Relaxed surfaces of ZnNiGeO4 (P4122)

Miller indices refer to the conventional cell with roughly a = 5.9 Å, c = 8.3 Å. A slab's termination, or an adsorbate's site, needn't be the most stable one. Unless it was free, the lattice is the bulk crystal's, which may come from another functional.

A (001) slab with OH added as an adsorbate (16 Ge, 1 H, 16 Ni, 65 O and 16 Zn atoms, net moment 1 μB), relaxed in RPBE with the first 57 atoms held:
114
Lattice="8.5028 0 0 0 8.5028 0 0 0 30.8843" pbc="T T F"
O 5.807 5.122 6.185
Zn 4.609 6.466 6.375
O 5.037 1.136 6.612
O 0.836 5.434 6.594
O 1.473 0.908 6.734
O 3.337 3.072 6.802
Ni 5.369 3.168 6.822
O 7.502 7.226 6.793
Ni 1.055 7.437 6.823
Ge 7.549 5.357 6.939
Ge 3.236 1.255 6.985
O 7.423 3.402 7.002
O 3.217 7.496 6.955
Zn 6.399 0.1 7.684
Zn 2.042 4.276 7.667
O 7.36 5.195 8.835
O 3.19 0.88 8.85
Ni 1.076 1.056 8.855
O 7.512 1.251 8.895
Ge 7.449 3.135 8.858
O 5.515 3.26 8.9
O 3.263 5.479 8.907
Ge 3.179 7.375 8.933
O 1.289 7.499 8.885
O 0.914 3.179 9.045
Ni 5.298 5.252 9.034
O 5.159 7.381 9.057
Zn 4.254 2.156 10.006
Zn 8.501 6.414 9.981
O 7.594 3.157 10.844
O 3.341 7.401 10.88
Ni 7.434 1.059 11.004
O 0.984 1.263 10.987
Ge 1.074 3.16 10.996
Ni 3.175 5.301 11.038
O 5.233 5.511 11.044
Ge 5.334 7.423 11.023
O 2.971 3.256 11.054
O 7.225 7.511 11.051
O 5.324 0.897 11.182
O 1.069 5.153 11.177
Zn 6.38 4.214 12.085
Zn 2.091 8.5 12.074
O 1.062 3.333 12.969
O 5.32 7.586 12.98
O 7.226 0.981 13.121
Ge 5.332 1.069 13.14
O 5.234 2.964 13.147
Ni 3.17 3.169 13.142
O 2.97 5.227 13.13
Ge 1.074 5.316 13.134
O 0.984 7.214 13.147
Ni 7.43 7.426 13.14
O 3.341 1.059 13.292
O 7.59 5.312 13.294
Zn 8.5 2.096 14.188
Zn 4.243 6.349 14.196
O 5.152 1.06 15.093
O 0.903 5.311 15.093
Ge 3.162 1.06 15.244
O 3.256 2.961 15.243
Ni 5.316 3.178 15.243
O 7.511 7.216 15.237
O 1.268 0.97 15.251
O 5.522 5.237 15.267
Ge 7.419 5.323 15.253
Ni 1.068 7.415 15.252
O 7.427 3.34 15.402
O 3.175 7.578 15.416
Zn 2.145 4.247 16.314
Zn 6.374 8.468 16.298
O 3.163 0.891 17.197
O 7.43 5.153 17.216
Ni 1.061 1.042 17.348
O 7.506 1.262 17.334
O 5.527 3.275 17.325
Ge 7.422 3.175 17.359
Ni 5.313 5.325 17.369
O 3.254 5.518 17.4
Ge 3.157 7.409 17.391
O 1.266 7.488 17.357
O 0.898 3.151 17.506
O 5.146 7.424 17.545
Zn 4.247 2.152 18.336
Zn 0.049 6.337 18.475
O 7.571 3.117 19.326
Ni 7.452 1.034 19.36
O 0.975 1.216 19.435
O 2.978 3.228 19.43
O 3.33 7.437 19.363
O 5.37 0.958 19.519
Ge 1.065 3.135 19.469
Ni 3.13 5.289 19.525
O 5.216 5.542 19.467
Ge 5.296 7.42 19.516
O 7.236 7.521 19.493
O 1.048 5.069 19.654
Zn 6.268 4.371 20.588
Zn 2.079 8.477 20.684
Ge 5.208 1.152 21.392
O 1.237 3.091 21.42
O 5.42 7.735 21.41
Ni 3.15 3.098 21.494
O 2.939 5 21.519
Ni 7.455 7.66 21.513
O 5.068 3.026 21.554
O 0.843 7.16 21.581
O 3.377 1.19 21.701
Ge 1.061 5.303 21.791
O 7.706 4.76 21.884
O 7.02 1.149 21.973
Zn 7.918 2.83 22.217
O 1.136 5.079 23.618
H 2.058 5.228 23.886

A (001) slab (16 Ge, 16 Ni, 64 O and 16 Zn atoms), relaxed in RPBE with the first 57 atoms held:
112
Lattice="8.5028 0 0 0 8.5028 0 0 0 30.8843" pbc="T T F"
O 5.807 5.122 6.185
Zn 4.609 6.466 6.375
O 5.037 1.136 6.612
O 0.836 5.434 6.594
O 1.473 0.908 6.734
O 3.337 3.072 6.802
Ni 5.369 3.168 6.822
O 7.502 7.226 6.793
Ni 1.055 7.437 6.823
Ge 7.549 5.357 6.939
Ge 3.236 1.255 6.985
O 7.423 3.402 7.002
O 3.217 7.496 6.955
Zn 6.399 0.1 7.684
Zn 2.042 4.276 7.667
O 7.36 5.195 8.835
O 3.19 0.88 8.85
Ni 1.076 1.056 8.855
O 7.512 1.251 8.895
Ge 7.449 3.135 8.858
O 5.515 3.26 8.9
O 3.263 5.479 8.907
Ge 3.179 7.375 8.933
O 1.289 7.499 8.885
O 0.914 3.179 9.045
Ni 5.298 5.252 9.034
O 5.159 7.381 9.057
Zn 4.254 2.156 10.006
Zn 8.501 6.414 9.981
O 7.594 3.157 10.844
O 3.341 7.401 10.88
Ni 7.434 1.059 11.004
O 0.984 1.263 10.987
Ge 1.074 3.16 10.996
Ni 3.175 5.301 11.038
O 5.233 5.511 11.044
Ge 5.334 7.423 11.023
O 2.971 3.256 11.054
O 7.225 7.511 11.051
O 5.324 0.897 11.182
O 1.069 5.153 11.177
Zn 6.38 4.214 12.085
Zn 2.091 8.5 12.074
O 1.062 3.333 12.969
O 5.32 7.586 12.98
O 7.226 0.981 13.121
Ge 5.332 1.069 13.14
O 5.234 2.964 13.147
Ni 3.17 3.169 13.142
O 2.97 5.227 13.13
Ge 1.074 5.316 13.134
O 0.984 7.214 13.147
Ni 7.43 7.426 13.14
O 3.341 1.059 13.292
O 7.59 5.312 13.294
Zn 8.5 2.096 14.188
Zn 4.243 6.349 14.196
O 5.154 1.062 15.093
O 0.902 5.308 15.094
O 1.27 0.972 15.249
Ge 3.164 1.063 15.247
O 3.256 2.964 15.242
Ni 5.315 3.177 15.247
Ge 7.415 5.32 15.249
O 7.51 7.215 15.24
Ni 1.072 7.417 15.244
O 5.519 5.235 15.265
O 7.426 3.336 15.406
O 3.18 7.582 15.417
Zn 2.145 4.245 16.32
Zn 6.37 8.472 16.303
O 3.168 0.897 17.201
O 7.421 5.15 17.207
Ni 1.063 1.039 17.346
O 7.505 1.258 17.35
O 5.524 3.272 17.333
O 1.272 7.498 17.332
Ge 7.417 3.167 17.364
Ni 5.309 5.322 17.371
O 3.255 5.518 17.406
Ge 3.165 7.414 17.393
O 0.899 3.141 17.512
O 5.145 7.42 17.546
Zn 4.234 2.167 18.371
Zn 8.499 6.401 18.388
O 7.579 3.131 19.331
Ni 7.447 1.03 19.387
O 0.989 1.187 19.443
O 3.326 7.437 19.363
O 5.365 0.958 19.531
Ge 1.081 3.075 19.469
O 2.973 3.256 19.472
Ni 3.147 5.315 19.533
O 5.215 5.54 19.481
Ge 5.292 7.428 19.527
O 7.229 7.516 19.483
O 1.025 5.112 19.556
Zn 6.275 4.371 20.592
Zn 2.142 0 20.759
Ge 5.216 1.149 21.42
O 1.116 3.154 21.382
Ge 1.006 5.368 21.431
O 5.41 7.702 21.404
Ni 7.418 7.594 21.531
O 5.228 3.02 21.615
Ni 3.171 3.165 21.55
O 0.831 7.197 21.6
O 2.788 5.146 21.667
O 3.422 1.162 21.772
O 7.047 1.086 21.944
O 7.768 4.92 21.968
Zn 7.824 2.838 22.115
